Relaxed structures: Pm-3m SmRh(100) on P4/mmm FePt(001)

5 cells of SmRh(100) on 8 of FePt(001), with [02-1] along [110]; the film is strained by −0.5% and −0.5% in the plane and +0.5% along its normal. The learned potential PET-MAD placed the film on the substrate, for up to three pairs of terminations. DFT then relaxed up to 6 Å on each side of the interface, with the rest of the substrate held and the rest of the film rigid, and the same atoms of each slab alone.

The interface (32 Fe, 32 Pt, 20 Rh and 20 Sm atoms), relaxed in r2SCAN+rVV10:
104
Lattice="5.4544 5.4544 0 -5.4544 5.4544 0 0 0 40.32" pbc="T T F"
Pt -1.364 1.364 6.992
Pt 1.364 1.364 6.992
Pt -4.091 4.091 6.992
Pt -1.364 4.091 6.992
Pt 1.364 4.091 6.992
Pt 4.091 4.091 6.992
Pt -1.364 6.818 6.992
Pt 1.364 6.818 6.992
Fe 0 0 8.847
Fe -2.727 2.727 8.847
Fe 0 2.727 8.847
Fe 2.727 2.727 8.847
Fe -2.727 5.454 8.847
Fe 0 5.454 8.847
Fe 2.727 5.454 8.847
Fe 0 8.182 8.847
Pt -1.364 1.364 10.701
Pt 1.364 1.364 10.701
Pt -4.091 4.091 10.701
Pt -1.364 4.091 10.701
Pt 1.364 4.091 10.701
Pt 4.091 4.091 10.701
Pt -1.364 6.818 10.701
Pt 1.364 6.818 10.701
Fe 0 0 12.556
Fe -2.727 2.727 12.556
Fe 0 2.727 12.556
Fe 2.727 2.727 12.556
Fe -2.727 5.454 12.556
Fe 0 5.454 12.556
Fe 2.727 5.454 12.556
Fe 0 8.182 12.556
Pt -1.364 1.364 14.41
Pt 1.364 1.364 14.41
Pt -4.091 4.091 14.41
Pt -1.364 4.091 14.41
Pt 1.364 4.091 14.41
Pt 4.091 4.091 14.41
Pt -1.364 6.818 14.41
Pt 1.364 6.818 14.41
Fe 0.012 2.755 16.247
Fe -2.73 2.745 16.256
Fe 2.713 2.714 16.259
Fe -5.408 5.426 16.261
Fe 2.74 5.443 16.251
Fe -2.752 5.47 16.27
Fe -0.02 5.481 16.265
Fe -0.002 8.155 16.256
Pt -1.332 1.365 18.035
Pt -1.371 4.104 18.122
Pt 1.365 4.101 18.135
Pt -1.376 6.832 18.131
Pt 1.385 6.811 18.128
Pt -1.364 9.529 18.114
Pt 1.351 1.385 18.174
Pt 1.352 9.523 18.166
Fe -2.76 5.439 19.86
Fe 2.835 5.481 19.928
Fe 2.911 7.973 19.946
Fe -0.078 2.877 19.964
Fe -0.019 5.542 19.978
Fe 5.323 5.454 19.961
Fe -0.014 8.031 19.959
Fe 2.697 2.788 20.07
Rh -3.823 3.89 21.394
Rh 0.997 1.475 21.596
Rh 1.413 4.516 21.664
Rh -1.669 6.466 21.758
Rh -1.102 9.407 21.768
Sm -0.928 3.977 23.037
Sm 3.649 6.245 23.003
Sm 0.505 7.267 23.188
Sm 2.497 2.893 23.56
Sm -4.06 5.142 23.659
Rh 1.409 5.132 25.006
Rh -1.672 6.173 25.043
Rh 0.179 1.896 25.074
Rh 2.568 8.291 25.068
Rh -0.816 9.48 25.082
Sm 2.516 2.925 26.784
Sm -0.757 4.016 26.784
Sm -4.029 5.107 26.784
Sm 3.607 6.197 26.784
Sm 0.334 7.288 26.784
Rh 0.334 1.834 28.527
Rh 1.425 5.106 28.527
Rh -1.847 6.197 28.527
Rh 2.516 8.379 28.527
Rh -0.756 9.47 28.527
Sm 2.52 2.925 30.162
Sm -0.753 4.016 30.162
Sm -4.026 5.107 30.162
Sm 3.611 6.198 30.162
Sm 0.338 7.289 30.162
Rh 0.333 1.83 31.942
Rh 1.424 5.102 31.942
Rh -1.848 6.193 31.942
Rh 2.515 8.375 31.942
Rh -0.758 9.466 31.942
Sm 2.52 2.92 33.47
Sm -0.752 4.011 33.47
Sm -4.025 5.102 33.47
Sm 3.611 6.193 33.47
Sm 0.339 7.284 33.47

The strained slab of Pm-3m SmRh(100) alone (20 Rh and 20 Sm atoms), relaxed in r2SCAN+rVV10:
40
Lattice="5.4544 5.4544 0 -5.4544 5.4544 0 0 0 25.6" pbc="T T F"
Rh 0.347 1.907 7.118
Rh -2.926 2.998 7.118
Rh 1.438 5.179 7.118
Rh -1.835 6.27 7.118
Rh -0.744 9.543 7.118
Sm 2.529 2.998 8.323
Sm -0.743 4.089 8.323
Sm -4.016 5.18 8.323
Sm 3.62 6.271 8.323
Sm 0.347 7.362 8.323
Rh 0.348 1.909 10.13
Rh -2.925 2.999 10.13
Rh 1.439 5.181 10.13
Rh -1.834 6.272 10.13
Rh -0.743 9.545 10.13
Sm 2.53 3.001 11.757
Sm -0.742 4.091 11.757
Sm -4.015 5.182 11.757
Sm 3.621 6.273 11.757
Sm 0.349 7.364 11.757
Rh 0.349 1.91 13.5
Rh -2.924 3.001 13.5
Rh 1.44 5.182 13.5
Rh -1.833 6.273 13.5
Rh -0.742 9.546 13.5
Sm 2.534 3.001 15.135
Sm -0.739 4.092 15.135
Sm -4.011 5.183 15.135
Sm 3.625 6.274 15.135
Sm 0.352 7.365 15.135
Rh 0.348 1.905 16.915
Rh -2.925 2.996 16.915
Rh 1.439 5.178 16.915
Rh -1.834 6.269 16.915
Rh -0.743 9.542 16.915
Sm 2.535 2.996 18.442
Sm -0.738 4.087 18.442
Sm -4.011 5.178 18.442
Sm 3.626 6.269 18.442
Sm 0.353 7.359 18.442

The interface (32 Fe, 32 Pt, 20 Rh and 20 Sm atoms), relaxed in r2SCAN+rVV10:
104
Lattice="5.4544 5.4544 0 -5.4544 5.4544 0 0 0 40.32" pbc="T T F"
Fe 0 0 6.753
Fe -2.727 2.727 6.753
Fe 0 2.727 6.753
Fe 2.727 2.727 6.753
Fe -2.727 5.454 6.753
Fe 0 5.454 6.753
Fe 2.727 5.454 6.753
Fe 0 8.182 6.753
Pt -1.364 1.364 8.608
Pt 1.364 1.364 8.608
Pt -4.091 4.091 8.608
Pt -1.364 4.091 8.608
Pt 1.364 4.091 8.608
Pt 4.091 4.091 8.608
Pt -1.364 6.818 8.608
Pt 1.364 6.818 8.608
Fe 0 0 10.462
Fe -2.727 2.727 10.462
Fe 0 2.727 10.462
Fe 2.727 2.727 10.462
Fe -2.727 5.454 10.462
Fe 0 5.454 10.462
Fe 2.727 5.454 10.462
Fe 0 8.182 10.462
Pt -1.364 1.364 12.317
Pt 1.364 1.364 12.317
Pt -4.091 4.091 12.317
Pt -1.364 4.091 12.317
Pt 1.364 4.091 12.317
Pt 4.091 4.091 12.317
Pt -1.364 6.818 12.317
Pt 1.364 6.818 12.317
Fe 0 0 14.171
Fe -2.727 2.727 14.171
Fe 0 2.727 14.171
Fe 2.727 2.727 14.171
Fe -2.727 5.454 14.171
Fe 0 5.454 14.171
Fe 2.727 5.454 14.171
Fe 0 8.182 14.171
Pt -1.354 1.354 16.017
Pt 1.368 4.099 16.041
Pt 4.084 4.097 16.006
Pt -4.092 6.813 16.024
Pt 1.368 6.823 16.021
Pt 1.353 9.536 16.03
Pt -1.36 4.088 16.062
Pt -1.372 6.825 16.055
Fe 0.056 2.639 17.848
Fe -2.827 5.438 17.821
Fe 0.072 5.517 17.818
Fe 2.732 8.077 17.844
Fe 2.728 2.826 17.886
Fe 5.364 5.387 17.945
Fe 2.84 5.47 17.944
Fe -0.058 8.279 17.886
Pt -1.34 4.095 19.4
Pt -1.404 6.795 19.532
Pt -4.048 4.047 19.681
Pt 1.344 4.136 19.66
Pt -4.079 6.792 19.658
Pt 1.336 6.842 19.655
Pt -1.317 1.412 19.825
Pt -1.391 9.511 19.958
Sm 1.608 2.798 22.123
Sm -1.802 3.913 22.106
Sm -5.052 5.173 22.051
Sm 2.597 5.977 22.057
Sm -0.498 7.288 22.097
Rh -0.667 1.775 23.86
Rh 3.756 3.93 23.861
Rh 0.432 5.005 23.86
Rh -2.787 6.12 23.861
Rh 1.558 8.315 23.865
Sm 1.547 2.845 25.576
Sm -1.727 3.937 25.587
Sm -4.995 5.037 25.561
Sm 2.63 6.116 25.561
Sm -0.63 7.21 25.576
Rh -0.635 1.756 27.305
Rh 3.728 3.938 27.305
Rh 0.455 5.029 27.305
Rh -2.817 6.119 27.305
Rh 1.546 8.301 27.305
Sm 1.546 2.847 29.049
Sm -1.726 3.938 29.049
Sm -4.999 5.029 29.049
Sm 2.637 6.119 29.049
Sm -0.635 7.21 29.049
Rh -0.638 1.754 30.651
Rh 3.726 3.936 30.651
Rh 0.453 5.026 30.651
Rh -2.819 6.117 30.651
Rh 1.544 8.299 30.651
Sm 1.543 2.84 32.417
Sm -1.729 3.931 32.417
Sm -5.002 5.021 32.417
Sm 2.634 6.112 32.417
Sm -0.639 7.203 32.417
Rh -0.64 1.748 33.653
Rh 3.724 3.929 33.653
Rh 0.451 5.02 33.653
Rh -2.821 6.111 33.653
Rh 1.542 8.293 33.653

The strained slab of Pm-3m SmRh(100) alone (20 Rh and 20 Sm atoms), relaxed in r2SCAN+rVV10:
40
Lattice="5.4544 5.4544 0 -5.4544 5.4544 0 0 0 25.6" pbc="T T F"
Sm 1.504 2.834 7.001
Sm -1.769 3.925 7.001
Sm 2.595 6.107 7
Sm -0.678 7.198 7
Sm 0.414 10.471 7.001
Rh -0.678 1.743 8.536
Rh 3.686 3.926 8.536
Rh 0.414 5.016 8.536
Rh -2.859 6.107 8.536
Rh 1.503 8.287 8.536
Sm 1.505 2.834 10.402
Sm -1.768 3.925 10.402
Sm 2.596 6.107 10.402
Sm -0.677 7.198 10.402
Sm 0.414 10.47 10.402
Rh -0.677 1.743 12.089
Rh 3.687 3.925 12.089
Rh 0.414 5.016 12.089
Rh -2.859 6.107 12.089
Rh 1.505 8.289 12.089
Sm 1.505 2.834 13.832
Sm -1.768 3.925 13.832
Sm 2.596 6.107 13.832
Sm -0.677 7.198 13.832
Sm 0.414 10.471 13.832
Rh -0.679 1.741 15.435
Rh 3.684 3.923 15.435
Rh 0.412 5.014 15.435
Rh -2.861 6.105 15.435
Rh 1.503 8.287 15.435
Sm 1.502 2.827 17.201
Sm -1.771 3.918 17.201
Sm 2.593 6.1 17.201
Sm -0.68 7.191 17.201
Sm 0.411 10.463 17.201
Rh -0.681 1.735 18.437
Rh 3.682 3.917 18.437
Rh 0.41 5.008 18.437
Rh -2.863 6.099 18.437
Rh 1.501 8.28 18.437
